Relaxed surfaces of LiCuWO4 (R-3)

Miller indices refer to the conventional cell with roughly a = 14.3 Å, c = 9.6 Å. A slab's termination, or an adsorbate's site, needn't be the most stable one. Unless it was free, the lattice is the bulk crystal's, which may come from another functional.

A (21-31) slab (12 Cu, 12 Li, 48 O and 12 W atoms), relaxed in r2SCAN+U with the first 32 atoms held:
84
Lattice="9.0038 0 0 0.6284 15.3183 0 0 0 23.0168" pbc="T T F"
W 3.452 14.101 8.633
W 9.039 7.767 8.667
Cu 5.095 11.21 9.019
Cu 1.774 4.804 9.108
O 4.214 7.63 9.117
O 1.102 2.912 9.174
O 4.859 13.184 9.268
O 8.005 13.495 9.432
Cu 5.965 6.701 9.454
O 1.387 8.474 9.6
Li 9.386 14.908 9.583
O 4.651 3.186 9.657
O 7.546 7.915 9.653
O 2.1 14.023 9.803
Li 3.992 1.413 10.026
Li 1.178 10.373 10.124
Li 6.29 13.814 10.393
Li 2.848 7.456 10.491
O 5.368 10.164 10.714
O 5.454 0.395 10.917
O 8.299 0.954 10.864
O 2.19 5.683 10.86
Li 7.087 9.279 10.934
Cu 0.876 2.168 11.063
O 8.467 10.692 11.085
O 2.61 11.003 11.249
O 5.738 5.957 11.343
O 2.627 1.239 11.4
Cu 5.066 4.064 11.409
Cu 2.373 12.977 11.498
W 6.805 1.102 11.85
W 4.017 10.086 11.884
O 1.851 2.212 6.422
O 2.946 7.645 6.533
O 5.791 7.992 6.623
Li 1.086 14.395 6.601
Li 2.112 6.012 6.712
O 8.662 13.179 6.662
Li 3.526 1.465 6.751
O 4.917 2.708 6.852
O 8.254 3.314 7.068
O 2.817 13.56 7.072
Cu 6.808 9.454 7.192
O 8.78 8.819 7.296
W 4.251 8.356 7.469
O 4.047 10.184 7.545
W 0.537 2.223 7.602
O 3.234 4.871 7.688
O 0.021 0.505 7.821
Cu 7.962 5.256 7.828
Cu 2.483 10.977 7.934
O 6.955 11.184 7.939
W 4.745 3.974 8.042
O 0.61 6.119 7.99
O 6.115 5.155 8.05
W 8.348 12.311 8.143
O 3.36 0.474 8.427
O 0.855 11.427 8.573
O 6.615 12.761 11.945
O 3.481 8.395 12.09
W 8.125 11.875 12.375
O 6.23 2.75 12.527
O 0.726 3.714 12.467
W 2.096 4.894 12.475
O 9.519 13.001 12.58
Cu 4.987 13.213 12.583
Cu 7.882 3.613 12.69
O 6.819 8.364 12.697
O 3.607 3.998 12.829
W 6.301 6.646 12.916
W 2.589 0.514 13.049
O 3.423 14.004 12.972
O 7.063 0.05 13.221
Cu 0.659 14.732 13.326
O 4.652 10.626 13.445
O 7.587 5.555 13.453
O 1.923 6.16 13.665
Li 4.729 2.857 13.805
Li 3.311 7.406 13.766
O 1.048 0.877 13.894
Li 6.383 9.791 13.916
O 7.81 11.008 13.856
O 3.894 1.225 13.985
O 4.986 6.659 14.095

A (21-31) slab with CO added as an adsorbate (1 C, 12 Cu, 12 Li, 49 O and 12 W atoms), relaxed in r2SCAN+U with the first 26 atoms held:
86
Lattice="9.0038 0 0 0.6284 15.3183 0 0 0 23.0168" pbc="T T F"
O 1.851 2.212 6.422
O 2.946 7.645 6.533
O 5.791 7.992 6.623
Li 1.086 14.395 6.601
Li 2.112 6.012 6.712
O 8.662 13.179 6.662
Li 3.526 1.465 6.751
O 4.917 2.708 6.852
O 8.254 3.314 7.068
O 2.817 13.56 7.072
Cu 6.808 9.454 7.192
O 8.78 8.819 7.296
W 4.251 8.356 7.469
O 4.047 10.184 7.545
W 0.537 2.223 7.602
O 3.234 4.871 7.688
O 0.021 0.505 7.821
Cu 7.962 5.256 7.828
Cu 2.483 10.977 7.934
O 6.955 11.184 7.939
W 4.745 3.974 8.042
O 0.61 6.119 7.99
O 6.115 5.155 8.05
W 8.348 12.311 8.143
O 3.36 0.474 8.427
O 0.855 11.427 8.573
W 3.462 14.103 8.636
W 9.121 7.783 8.656
Cu 4.899 11.425 8.763
O 4.365 7.607 9.073
O 1.167 2.849 9.183
O 4.965 13.26 9.213
Cu 6.446 6.669 9.263
O 8.052 13.539 9.407
O 1.495 8.552 9.494
O 4.537 3.12 9.64
Cu 1.704 4.588 9.568
Li 9.423 14.973 9.581
O 7.737 7.963 9.83
O 2.196 14.053 9.896
Li 3.687 1.474 10.134
Li 6.383 14.043 10.193
Li 1.13 10.398 10.257
Li 2.986 7.57 10.386
O 5.31 10.279 10.573
O 8.082 1.094 10.655
Cu 4.902 4.509 10.839
O 2.001 5.984 10.777
Li 7.072 9.381 10.927
O 5.305 0.529 10.962
O 8.434 10.822 11.077
Cu 0.339 2.392 11.291
O 5.553 6.212 11.267
O 2.577 11.131 11.328
O 2.296 1.422 11.551
W 6.681 1.292 11.808
W 4.049 10.196 11.835
Cu 2.587 13.01 11.773
O 6.611 12.976 11.836
O 3.508 8.506 12.018
W 8.102 12.079 12.303
O 6.106 2.956 12.389
W 1.984 5.124 12.386
O 0.663 3.888 12.542
O 9.505 13.198 12.497
Cu 5.009 13.476 12.503
Cu 7.769 3.799 12.637
O 3.549 4.314 12.593
O 6.754 8.523 12.68
W 6.182 6.823 12.853
O 3.467 14.237 13.062
O 7.016 0.289 13.201
W 2.474 0.72 13.181
O 7.465 5.701 13.332
O 4.724 10.693 13.394
Cu 9.549 14.885 13.358
Li 4.621 3.159 13.586
O 1.856 6.359 13.61
Li 3.241 7.63 13.783
O 7.785 11.259 13.811
Li 6.424 9.969 13.892
O 3.768 1.574 14.011
O 0.951 0.953 14.088
O 4.919 6.815 14.078
C 2.53 9.318 15.181
O 2.138 10.138 15.839

A (21-31) slab with CO added as an adsorbate (1 C, 12 Cu, 12 Li, 49 O and 12 W atoms), relaxed in r2SCAN+U with the first 26 atoms held:
86
Lattice="9.0038 0 0 0.6284 15.3183 0 0 0 23.0168" pbc="T T F"
O 1.851 2.212 6.422
O 2.946 7.645 6.533
O 5.791 7.992 6.623
Li 1.086 14.395 6.601
Li 2.112 6.012 6.712
O 8.662 13.179 6.662
Li 3.526 1.465 6.751
O 4.917 2.708 6.852
O 8.254 3.314 7.068
O 2.817 13.56 7.072
Cu 6.808 9.454 7.192
O 8.78 8.819 7.296
W 4.251 8.356 7.469
O 4.047 10.184 7.545
W 0.537 2.223 7.602
O 3.234 4.871 7.688
O 0.021 0.505 7.821
Cu 7.962 5.256 7.828
Cu 2.483 10.977 7.934
O 6.955 11.184 7.939
W 4.745 3.974 8.042
O 0.61 6.119 7.99
O 6.115 5.155 8.05
W 8.348 12.311 8.143
O 3.36 0.474 8.427
O 0.855 11.427 8.573
W 3.462 14.103 8.636
W 9.119 7.782 8.656
Cu 4.899 11.426 8.761
O 4.365 7.607 9.074
O 1.168 2.849 9.182
O 4.964 13.259 9.214
Cu 6.444 6.673 9.255
O 8.052 13.539 9.406
O 1.492 8.55 9.496
O 4.539 3.123 9.639
Cu 1.704 4.584 9.578
Li 9.424 14.972 9.581
O 7.734 7.965 9.829
O 2.196 14.053 9.896
Li 3.686 1.476 10.132
Li 6.382 14.043 10.19
Li 1.129 10.404 10.258
Li 2.983 7.569 10.387
O 8.076 1.103 10.641
O 5.307 10.276 10.573
O 2.005 5.978 10.785
Cu 4.925 4.494 10.86
Li 7.077 9.391 10.924
O 5.299 0.524 10.957
O 8.437 10.832 11.078
Cu 0.35 2.382 11.293
O 5.571 6.209 11.276
O 2.576 11.137 11.327
O 2.297 1.43 11.543
W 6.676 1.297 11.792
W 4.048 10.201 11.836
Cu 2.598 13.006 11.788
O 6.615 12.985 11.835
O 3.503 8.509 12.026
O 6.109 2.973 12.342
W 8.107 12.091 12.304
W 1.991 5.112 12.39
O 9.506 13.214 12.501
Cu 5.015 13.487 12.503
Cu 7.776 3.794 12.635
O 0.669 3.877 12.558
O 3.555 4.306 12.592
O 6.779 8.522 12.679
W 6.203 6.826 12.855
O 3.471 14.248 13.057
O 7.021 0.312 13.196
W 2.487 0.733 13.176
O 7.474 5.698 13.35
O 4.735 10.689 13.389
Cu 9.557 14.903 13.363
Li 4.67 3.196 13.644
O 1.873 6.352 13.615
Li 3.269 7.586 13.722
O 7.785 11.273 13.812
Li 6.436 9.974 13.896
O 3.788 1.583 13.994
O 0.968 0.965 14.093
O 4.938 6.827 14.086
C 5.603 4.211 15.463
O 6.035 4.67 16.392

A (21-31) slab with CO added as an adsorbate (1 C, 12 Cu, 12 Li, 49 O and 12 W atoms), relaxed in r2SCAN+U with the first 26 atoms held:
86
Lattice="9.0038 0 0 0.6284 15.3183 0 0 0 23.0168" pbc="T T F"
O 1.851 2.212 6.422
O 2.946 7.645 6.533
O 5.791 7.992 6.623
Li 1.086 14.395 6.601
Li 2.112 6.012 6.712
O 8.662 13.179 6.662
Li 3.526 1.465 6.751
O 4.917 2.708 6.852
O 8.254 3.314 7.068
O 2.817 13.56 7.072
Cu 6.808 9.454 7.192
O 8.78 8.819 7.296
W 4.251 8.356 7.469
O 4.047 10.184 7.545
W 0.537 2.223 7.602
O 3.234 4.871 7.688
O 0.021 0.505 7.821
Cu 7.962 5.256 7.828
Cu 2.483 10.977 7.934
O 6.955 11.184 7.939
W 4.745 3.974 8.042
O 0.61 6.119 7.99
O 6.115 5.155 8.05
W 8.348 12.311 8.143
O 3.36 0.474 8.427
O 0.855 11.427 8.573
W 3.461 14.103 8.636
W 9.122 7.783 8.656
Cu 4.9 11.426 8.763
O 4.365 7.605 9.073
O 1.168 2.849 9.183
O 4.963 13.26 9.213
Cu 6.44 6.674 9.258
O 8.051 13.539 9.406
O 1.494 8.551 9.496
O 4.539 3.122 9.641
Cu 1.705 4.587 9.571
Li 9.422 14.972 9.581
O 7.735 7.961 9.827
O 2.194 14.055 9.896
Li 3.687 1.473 10.134
Li 6.382 14.038 10.198
Li 1.131 10.404 10.26
Li 2.987 7.574 10.39
O 5.31 10.273 10.562
O 8.082 1.098 10.652
Cu 4.913 4.509 10.84
O 2.003 5.981 10.781
Li 7.075 9.389 10.92
O 5.305 0.531 10.96
O 8.434 10.823 11.076
Cu 0.346 2.388 11.293
O 5.551 6.213 11.279
O 2.584 11.137 11.322
O 2.297 1.42 11.553
W 6.681 1.294 11.804
W 4.055 10.201 11.831
Cu 2.583 13.016 11.774
O 6.609 12.975 11.837
O 3.509 8.509 12.031
W 8.099 12.076 12.305
O 6.107 2.959 12.385
W 1.984 5.119 12.387
O 9.502 13.197 12.497
Cu 5.007 13.469 12.509
Cu 7.771 3.797 12.635
O 0.666 3.881 12.55
O 3.55 4.315 12.595
O 6.772 8.523 12.662
W 6.202 6.83 12.852
O 3.467 14.235 13.069
O 7.019 0.293 13.197
W 2.474 0.717 13.184
O 7.491 5.71 13.322
O 4.74 10.709 13.376
Cu 9.555 14.88 13.361
Li 4.622 3.15 13.58
O 1.866 6.36 13.611
Li 3.278 7.579 13.716
O 7.785 11.261 13.814
O 3.767 1.573 14.015
Li 6.429 9.949 13.957
O 0.95 0.952 14.09
O 4.952 6.837 14.1
C 6.098 8.998 16.024
O 5.872 8.549 17.027

A (21-31) slab with H2O added as an adsorbate (12 Cu, 2 H, 12 Li, 49 O and 12 W atoms), relaxed in r2SCAN+U with the first 26 atoms held:
87
Lattice="9.0038 0 0 0.6284 15.3183 0 0 0 23.0168" pbc="T T F"
O 1.851 2.212 6.422
O 2.946 7.645 6.533
O 5.791 7.992 6.623
Li 1.086 14.395 6.601
Li 2.112 6.012 6.712
O 8.662 13.179 6.662
Li 3.526 1.465 6.751
O 4.917 2.708 6.852
O 8.254 3.314 7.068
O 2.817 13.56 7.072
Cu 6.808 9.454 7.192
O 8.78 8.819 7.296
W 4.251 8.356 7.469
O 4.047 10.184 7.545
W 0.537 2.223 7.602
O 3.234 4.871 7.688
O 0.021 0.505 7.821
Cu 7.962 5.256 7.828
Cu 2.483 10.977 7.934
O 6.955 11.184 7.939
W 4.745 3.974 8.042
O 0.61 6.119 7.99
O 6.115 5.155 8.05
W 8.348 12.311 8.143
O 3.36 0.474 8.427
O 0.855 11.427 8.573
W 3.464 14.102 8.635
W 9.121 7.781 8.656
Cu 4.895 11.434 8.752
O 4.361 7.613 9.074
O 1.166 2.851 9.182
O 4.971 13.264 9.21
Cu 6.45 6.666 9.266
O 8.056 13.539 9.408
O 1.495 8.549 9.494
O 4.532 3.115 9.637
Cu 1.693 4.584 9.594
Li 9.425 14.977 9.582
O 7.737 7.964 9.831
O 2.199 14.049 9.898
Li 3.697 1.47 10.137
Li 6.389 14.046 10.193
Li 1.128 10.387 10.252
Li 2.987 7.562 10.392
O 5.314 10.301 10.589
O 8.09 1.098 10.665
Cu 4.852 4.525 10.819
O 1.988 5.989 10.793
Li 7.068 9.378 10.926
O 5.313 0.527 10.972
O 8.435 10.814 11.079
O 5.521 6.218 11.241
Cu 0.345 2.401 11.298
O 2.579 11.111 11.323
O 2.303 1.42 11.548
Cu 2.592 13 11.749
W 6.691 1.283 11.824
W 4.051 10.187 11.842
O 6.62 12.973 11.837
O 3.533 8.497 12.009
W 8.106 12.07 12.305
O 6.115 2.935 12.423
W 1.985 5.128 12.403
O 9.518 13.178 12.5
Cu 5.017 13.481 12.493
Cu 7.77 3.797 12.647
O 0.666 3.888 12.556
O 3.549 4.312 12.597
O 6.709 8.533 12.671
W 6.154 6.821 12.83
O 3.47 14.231 13.048
O 7.032 0.267 13.206
W 2.482 0.716 13.176
O 7.454 5.709 13.288
O 4.699 10.693 13.431
Cu 9.566 14.865 13.361
Li 4.62 3.162 13.598
O 1.851 6.352 13.634
O 7.786 11.253 13.815
Li 3.209 7.649 13.931
Li 6.423 9.965 13.891
O 3.775 1.566 14.011
O 0.958 0.942 14.084
O 4.906 6.775 14.062
H 3.558 9.973 14.677
O 3.009 9.248 15.028
H 2.237 9.651 15.428

A (21-31) slab with H2O added as an adsorbate (12 Cu, 2 H, 12 Li, 49 O and 12 W atoms), relaxed in r2SCAN+U with the first 26 atoms held:
87
Lattice="9.0038 0 0 0.6284 15.3183 0 0 0 23.0168" pbc="T T F"
O 1.851 2.212 6.422
O 2.946 7.645 6.533
O 5.791 7.992 6.623
Li 1.086 14.395 6.601
Li 2.112 6.012 6.712
O 8.662 13.179 6.662
Li 3.526 1.465 6.751
O 4.917 2.708 6.852
O 8.254 3.314 7.068
O 2.817 13.56 7.072
Cu 6.808 9.454 7.192
O 8.78 8.819 7.296
W 4.251 8.356 7.469
O 4.047 10.184 7.545
W 0.537 2.223 7.602
O 3.234 4.871 7.688
O 0.021 0.505 7.821
Cu 7.962 5.256 7.828
Cu 2.483 10.977 7.934
O 6.955 11.184 7.939
W 4.745 3.974 8.042
O 0.61 6.119 7.99
O 6.115 5.155 8.05
W 8.348 12.311 8.143
O 3.36 0.474 8.427
O 0.855 11.427 8.573
W 3.461 14.103 8.636
W 9.118 7.78 8.655
Cu 4.891 11.445 8.739
O 4.364 7.607 9.074
O 1.169 2.847 9.181
Cu 6.453 6.68 9.238
O 4.967 13.265 9.219
O 8.053 13.541 9.404
O 1.492 8.542 9.499
O 4.542 3.126 9.638
Cu 1.679 4.575 9.612
Li 9.423 14.981 9.587
O 7.731 7.974 9.827
O 2.194 14.049 9.892
Li 3.684 1.482 10.131
Li 1.122 10.391 10.248
Li 6.386 14.059 10.188
Li 2.98 7.552 10.388
O 8.067 1.119 10.647
O 5.304 10.286 10.564
O 1.988 5.971 10.808
Cu 4.942 4.471 10.894
Li 7.075 9.423 10.887
O 5.294 0.534 10.965
O 8.437 10.848 11.064
Cu 0.364 2.378 11.309
O 5.598 6.204 11.266
O 2.565 11.092 11.326
O 2.29 1.42 11.534
W 6.669 1.309 11.802
W 4.055 10.185 11.834
Cu 2.597 12.952 11.787
O 6.623 13 11.834
O 3.545 8.481 12.028
W 8.117 12.107 12.293
O 6.117 2.988 12.352
W 2.003 5.094 12.411
O 9.516 13.23 12.486
Cu 5.009 13.476 12.483
Cu 7.788 3.797 12.639
O 0.682 3.862 12.601
O 3.564 4.279 12.572
O 6.776 8.556 12.643
W 6.251 6.848 12.819
O 3.451 14.216 13.026
O 7.024 0.322 13.204
W 2.497 0.708 13.159
O 7.569 5.768 13.275
O 4.738 10.685 13.384
Cu 9.549 14.918 13.368
O 1.931 6.33 13.647
Li 4.669 3.192 13.738
Li 3.323 7.563 13.72
O 7.803 11.288 13.802
Li 6.449 10.003 13.877
O 3.829 1.52 13.957
O 0.998 0.953 14.104
O 5.015 6.81 14.103
H 5.058 5.275 14.977
O 5.091 4.324 15.213
H 5.771 4.229 15.881

A (21-31) slab (12 Cu, 12 Li, 48 O and 12 W atoms), relaxed in r2SCAN+U with the first 26 atoms held:
84
Lattice="9.0038 0 0 0.6284 15.3183 0 0 0 23.0168" pbc="T T F"
O 1.851 2.212 6.422
O 2.946 7.645 6.533
O 5.791 7.992 6.623
Li 1.086 14.395 6.601
Li 2.112 6.012 6.712
O 8.662 13.179 6.662
Li 3.526 1.465 6.751
O 4.917 2.708 6.852
O 8.254 3.314 7.068
O 2.817 13.56 7.072
Cu 6.808 9.454 7.192
O 8.78 8.819 7.296
W 4.251 8.356 7.469
O 4.047 10.184 7.545
W 0.537 2.223 7.602
O 3.234 4.871 7.688
O 0.021 0.505 7.821
Cu 7.962 5.256 7.828
Cu 2.483 10.977 7.934
O 6.955 11.184 7.939
W 4.745 3.974 8.042
O 0.61 6.119 7.99
O 6.115 5.155 8.05
W 8.348 12.311 8.143
O 3.36 0.474 8.427
O 0.855 11.427 8.573
W 3.462 14.102 8.636
W 9.122 7.784 8.656
Cu 4.9 11.424 8.763
O 4.364 7.606 9.073
O 1.167 2.848 9.183
O 4.964 13.259 9.214
Cu 6.452 6.672 9.258
O 8.052 13.539 9.406
O 1.496 8.552 9.494
O 4.539 3.121 9.64
Cu 1.694 4.593 9.561
Li 9.423 14.971 9.581
O 7.737 7.969 9.829
O 2.196 14.054 9.895
Li 3.679 1.477 10.134
Li 6.383 14.044 10.192
Li 1.131 10.402 10.257
Li 2.982 7.57 10.385
O 8.076 1.096 10.646
O 5.308 10.268 10.573
Cu 4.924 4.505 10.841
O 1.989 5.984 10.779
Li 7.077 9.389 10.927
O 5.299 0.533 10.961
O 8.435 10.831 11.072
Cu 0.349 2.382 11.285
O 5.584 6.209 11.261
O 2.581 11.129 11.329
O 2.289 1.419 11.55
W 6.679 1.296 11.801
W 4.051 10.192 11.839
Cu 2.593 12.999 11.791
O 6.614 12.982 11.833
O 3.505 8.5 12.03
W 8.106 12.088 12.299
O 6.11 2.964 12.383
W 1.986 5.115 12.382
O 9.509 13.209 12.492
Cu 5.012 13.479 12.502
Cu 7.782 3.787 12.632
O 0.676 3.87 12.552
O 3.556 4.314 12.572
O 6.772 8.523 12.681
W 6.216 6.818 12.846
O 3.468 14.238 13.063
O 7.016 0.296 13.193
W 2.473 0.72 13.182
O 7.506 5.704 13.32
O 4.738 10.684 13.389
Cu 9.55 14.891 13.366
Li 4.622 3.16 13.576
O 1.874 6.349 13.613
Li 3.285 7.568 13.729
O 7.789 11.27 13.807
Li 6.44 9.974 13.898
O 3.769 1.58 14.003
O 0.954 0.955 14.096
O 4.951 6.794 14.07
